Relaxed structures from a DFT study of gaseous FeCl; name: iron monochloride

They can include metastable forms and fragments. An ion may have rearranged or come apart. Learned potentials proposed many of the starting structures.

The neutral form of FeCl (1 Cl and 1 Fe atoms, sextet), relaxed in ωB97X-D3(BJ):
2
pbc="F F F"
Fe 0.09 -0.373 -1.021
Cl -0.09 0.373 1.021

The cation of FeCl (1 Cl and 1 Fe atoms, charge +1, quintet), relaxed in ωB97X-D3(BJ):
2
pbc="F F F"
Fe 0.076 -0.338 -0.964
Cl -0.076 0.338 0.964

The anion of FeCl (1 Cl and 1 Fe atoms, charge -1, quintet), relaxed in ωB97X-D3(BJ):
2
pbc="F F F"
Fe 0.094 -0.39 -1.065
Cl -0.094 0.39 1.065
